Relaxed structures: Fm-3m NbN(100) on Fm-3m Cu(100)

9 cells of NbN(100) on 13 of Cu(100), with [01-1] along [015]; the film is strained by −2.6% and −2.6% in the plane and +1.2% along its normal. The learned potential PET-MAD placed the film on the substrate, for up to three pairs of terminations. DFT then relaxed up to 6 Å on each side of the interface, with the rest of the substrate held and the rest of the film rigid, and the same atoms of each slab alone.

The interface (91 Cu, 54 N and 54 Nb atoms), relaxed in r2SCAN+rVV10:
199
Lattice="-7.5718 -5.0479 0 5.0479 -7.5718 0 0 0 38.4" pbc="T T F"
Cu -2.524 -10.097 7.055
Cu 0 -10.097 7.055
Cu -5.048 -7.573 7.055
Cu -2.524 -7.573 7.055
Cu 0 -7.573 7.055
Cu 2.524 -7.573 7.055
Cu -5.048 -5.049 7.055
Cu -2.524 -5.049 7.055
Cu 0 -5.049 7.055
Cu 2.524 -5.049 7.055
Cu -2.524 -2.525 7.055
Cu 0 -2.525 7.055
Cu 0 -0.001 7.055
Cu -1.263 -11.359 8.773
Cu -3.787 -8.835 8.773
Cu -1.263 -8.835 8.773
Cu 1.261 -8.835 8.773
Cu -6.31 -6.311 8.773
Cu -3.787 -6.311 8.773
Cu -1.263 -6.311 8.773
Cu 1.261 -6.311 8.773
Cu 3.785 -6.311 8.773
Cu -3.787 -3.787 8.773
Cu -1.263 -3.787 8.773
Cu 1.261 -3.787 8.773
Cu -1.263 -1.263 8.773
Cu -2.523 -10.095 10.551
Cu 0.001 -10.095 10.551
Cu -5.047 -7.571 10.551
Cu -2.523 -7.571 10.551
Cu 0.001 -7.571 10.551
Cu 2.525 -7.571 10.551
Cu -7.571 -5.047 10.551
Cu -5.047 -5.047 10.551
Cu -2.523 -5.047 10.551
Cu 0.001 -5.047 10.551
Cu 2.525 -5.047 10.551
Cu -2.523 -2.523 10.551
Cu 0.001 -2.523 10.551
Cu -1.262 -11.358 12.305
Cu -3.786 -8.834 12.305
Cu -1.262 -8.834 12.305
Cu 1.262 -8.834 12.305
Cu -6.31 -6.31 12.305
Cu -3.786 -6.31 12.305
Cu -1.262 -6.31 12.305
Cu 1.262 -6.31 12.305
Cu 3.786 -6.31 12.305
Cu -3.786 -3.786 12.305
Cu -1.262 -3.786 12.305
Cu 1.262 -3.786 12.305
Cu -1.262 -1.262 12.305
Cu -2.522 -10.103 14.089
Cu -0.015 -10.09 14.09
Cu -5.054 -7.587 14.09
Cu -2.532 -7.573 14.076
Cu 0.015 -7.578 14.09
Cu 2.522 -7.565 14.09
Cu 5.04 -7.574 14.09
Cu 0.001 -5.056 14.076
Cu -5.049 -5.04 14.076
Cu -2.524 -5.047 14.088
Cu 2.531 -5.046 14.089
Cu -2.516 -2.523 14.076
Cu 0.006 -2.509 14.089
Cu -3.809 -6.32 15.836
Cu -1.252 -6.333 15.836
Cu -3.795 -3.762 15.837
Cu -1.238 -3.776 15.837
Cu -1.268 -11.374 15.881
Cu -3.77 -8.841 15.881
Cu -1.293 -8.826 15.857
Cu 1.294 -8.842 15.857
Cu -6.302 -6.279 15.856
Cu 1.269 -6.294 15.882
Cu 3.786 -6.31 15.864
Cu 1.254 -3.818 15.857
Cu -1.278 -1.256 15.882
Cu -2.524 -5.049 17.413
Cu 0.004 -10.068 17.54
Cu -5.075 -7.569 17.537
Cu -0.002 -7.599 17.538
Cu 0.028 -2.527 17.541
Cu -2.516 -10.123 17.643
Cu 5.022 -7.579 17.642
Cu 2.517 -7.545 17.645
Cu 2.551 -5.041 17.646
Cu -2.549 -7.552 17.727
Cu -0.021 -5.074 17.725
Cu -5.027 -5.024 17.728
Cu -2.499 -2.546 17.728
N -2.938 -7.152 19.809
N -0.43 -5.481 19.81
N -4.61 -4.644 19.81
N -2.1 -2.972 19.811
N -1.259 -9.678 20.026
N 1.267 -8.02 20.031
N 2.096 -3.802 20.029
N 0.437 -1.274 20.03
Nb 0.867 -10.117 20.139
Nb -0.86 -7.583 20.139
Nb -5.038 -6.723 20.139
Nb -2.518 -5.062 20.062
Nb 0.001 -3.4 20.14
Nb -1.63 -11.771 20.188
Nb -3.381 -9.219 20.187
Nb 3.39 -8.478 20.187
Nb 1.634 -5.925 20.186
N 3.789 -6.325 20.275
Nb -2.936 -7.179 22.117
Nb -0.403 -5.48 22.117
Nb -4.635 -4.647 22.117
Nb -2.105 -2.948 22.117
Nb -1.269 -9.703 22.206
Nb 1.278 -7.992 22.209
Nb 2.12 -3.811 22.206
Nb 0.411 -1.267 22.209
Nb 3.792 -6.327 22.335
N -2.52 -5.063 22.344
N 0.835 -10.102 22.412
N -0.826 -7.596 22.413
N -5.052 -6.758 22.414
N 0.012 -3.37 22.412
N -1.685 -11.799 22.469
N -3.355 -9.278 22.468
N 3.363 -8.422 22.468
N 1.695 -5.896 22.469
N -2.933 -7.141 24.433
N -0.442 -5.478 24.431
N -4.596 -4.648 24.433
N -2.107 -2.986 24.429
N -1.244 -9.679 24.561
N 1.252 -8.017 24.561
N 2.095 -3.785 24.562
N 0.436 -1.291 24.562
N 3.79 -6.326 24.673
Nb -2.518 -5.062 24.749
Nb -1.628 -11.801 24.761
Nb 0.861 -10.138 24.754
Nb -3.354 -9.222 24.76
Nb 3.36 -8.48 24.762
Nb -0.853 -7.56 24.755
Nb -5.013 -6.729 24.755
Nb 1.639 -5.892 24.762
Nb -0.027 -3.397 24.753
N -1.677 -11.794 26.885
N 0.847 -10.112 26.885
Nb -1.256 -9.691 26.885
N -3.359 -9.271 26.885
N 3.371 -8.429 26.885
Nb 1.268 -8.008 26.885
N -0.835 -7.588 26.885
Nb -2.939 -7.167 26.885
N -5.042 -6.747 26.885
Nb 3.792 -6.326 26.885
N 1.688 -5.905 26.885
Nb -0.415 -5.485 26.885
N -2.518 -5.064 26.885
Nb -4.621 -4.643 26.885
Nb 2.109 -3.802 26.885
N 0.006 -3.381 26.885
Nb -2.098 -2.961 26.885
Nb 0.427 -1.278 26.885
N -1.254 -9.694 29.062
N 1.27 -8.012 29.062
N -2.937 -7.17 29.062
N 3.794 -6.329 29.062
N -0.413 -5.488 29.062
N -4.619 -4.646 29.062
N 2.111 -3.805 29.062
N -2.096 -2.964 29.062
N 0.428 -1.281 29.062
Nb -1.674 -11.797 29.283
Nb 0.85 -10.114 29.283
Nb -3.357 -9.273 29.283
Nb 3.374 -8.431 29.283
Nb -0.833 -7.59 29.283
Nb -5.039 -6.749 29.283
Nb 1.691 -5.907 29.283
Nb -2.515 -5.066 29.283
Nb 0.008 -3.384 29.283
Nb -1.243 -9.698 31.217
Nb 1.281 -8.015 31.217
Nb -2.926 -7.174 31.217
Nb 3.805 -6.332 31.217
Nb -0.402 -5.491 31.217
Nb -4.608 -4.65 31.217
Nb 2.122 -3.808 31.217
Nb -2.084 -2.967 31.217
Nb 0.44 -1.285 31.217
N -1.663 -11.8 31.519
N 0.861 -10.117 31.519
N -3.346 -9.276 31.519
N 3.385 -8.434 31.519
N -0.822 -7.593 31.519
N -5.028 -6.752 31.519
N 1.702 -5.91 31.519
N -2.505 -5.069 31.519
N 0.02 -3.386 31.519

The strained slab of Fm-3m NbN(100) alone (54 N and 54 Nb atoms), relaxed in r2SCAN+rVV10:
108
Lattice="-7.5718 -5.0479 0 5.0479 -7.5718 0 0 0 25.6" pbc="T T F"
N -1.275 -9.698 6.847
N 2.091 -3.809 6.847
N -2.116 -2.968 6.847
N 1.251 -8.014 6.855
N -2.956 -7.173 6.856
N 3.774 -6.335 6.857
N -0.433 -5.493 6.856
N -4.639 -4.652 6.857
N 0.409 -1.284 6.856
Nb -1.694 -11.799 7.218
Nb 0.829 -10.118 7.218
Nb -3.377 -9.277 7.218
Nb 3.352 -8.438 7.218
Nb -0.854 -7.597 7.218
Nb -5.061 -6.756 7.218
Nb 1.671 -5.91 7.218
Nb -2.536 -5.069 7.218
Nb -0.012 -3.388 7.218
Nb -1.273 -9.699 9.167
Nb 1.25 -8.012 9.174
Nb -2.957 -7.17 9.175
Nb 3.772 -6.336 9.175
Nb -0.434 -5.495 9.175
Nb -4.641 -4.654 9.175
Nb 2.092 -3.81 9.167
Nb -2.114 -2.968 9.167
Nb 0.408 -1.281 9.174
N -1.695 -11.8 9.385
N 0.83 -10.119 9.385
N -3.376 -9.277 9.385
N 3.352 -8.438 9.385
N -0.855 -7.597 9.385
N -5.061 -6.755 9.385
N 1.67 -5.91 9.385
N -2.536 -5.069 9.385
N -0.011 -3.388 9.385
N -1.276 -9.699 11.422
N 1.254 -8.004 11.448
N -2.953 -7.162 11.45
N 2.09 -3.81 11.422
N -2.117 -2.969 11.423
N 0.412 -1.273 11.449
N 3.773 -6.345 11.452
N -0.434 -5.503 11.451
N -4.64 -4.662 11.451
Nb -1.689 -11.785 11.819
Nb 0.826 -10.117 11.811
Nb -3.38 -9.276 11.811
Nb 3.351 -8.455 11.818
Nb -0.854 -7.614 11.818
Nb -5.063 -6.773 11.818
Nb 1.675 -5.896 11.819
Nb -2.531 -5.054 11.819
Nb -0.014 -3.386 11.811
N -1.692 -11.805 13.921
N 0.832 -10.123 13.921
Nb -1.271 -9.702 13.921
N -3.374 -9.281 13.921
N 3.356 -8.44 13.921
Nb 1.253 -8.02 13.921
N -0.85 -7.599 13.921
Nb -2.954 -7.178 13.921
N -5.057 -6.758 13.921
Nb 3.777 -6.337 13.921
N 1.673 -5.916 13.921
Nb -0.43 -5.496 13.921
N -2.533 -5.075 13.921
Nb -4.636 -4.654 13.921
Nb 2.094 -3.813 13.921
N -0.009 -3.392 13.921
Nb -2.112 -2.972 13.921
Nb 0.412 -1.289 13.921
N -1.269 -9.705 16.099
N 1.255 -8.023 16.099
N -2.952 -7.181 16.099
N 3.779 -6.34 16.099
N -0.428 -5.499 16.099
N -4.634 -4.657 16.099
N 2.096 -3.816 16.099
N -2.111 -2.975 16.099
N 0.413 -1.292 16.099
Nb -1.689 -11.808 16.32
Nb 0.835 -10.125 16.32
Nb -3.372 -9.284 16.32
Nb 3.359 -8.442 16.32
Nb -0.848 -7.601 16.32
Nb -5.054 -6.76 16.32
Nb 1.676 -5.918 16.32
Nb -2.53 -5.077 16.32
Nb -0.006 -3.394 16.32
Nb -1.258 -9.709 18.254
Nb 1.266 -8.026 18.254
Nb -2.941 -7.185 18.254
Nb 3.79 -6.343 18.254
Nb -0.417 -5.502 18.254
Nb -4.623 -4.661 18.254
Nb 2.107 -3.819 18.254
Nb -2.099 -2.978 18.254
Nb 0.424 -1.296 18.254
N -1.678 -11.811 18.555
N 0.846 -10.128 18.555
N -3.361 -9.287 18.555
N 3.37 -8.445 18.555
N -0.837 -7.604 18.555
N -5.043 -6.763 18.555
N 1.687 -5.921 18.555
N -2.519 -5.08 18.555
N 0.005 -3.398 18.555
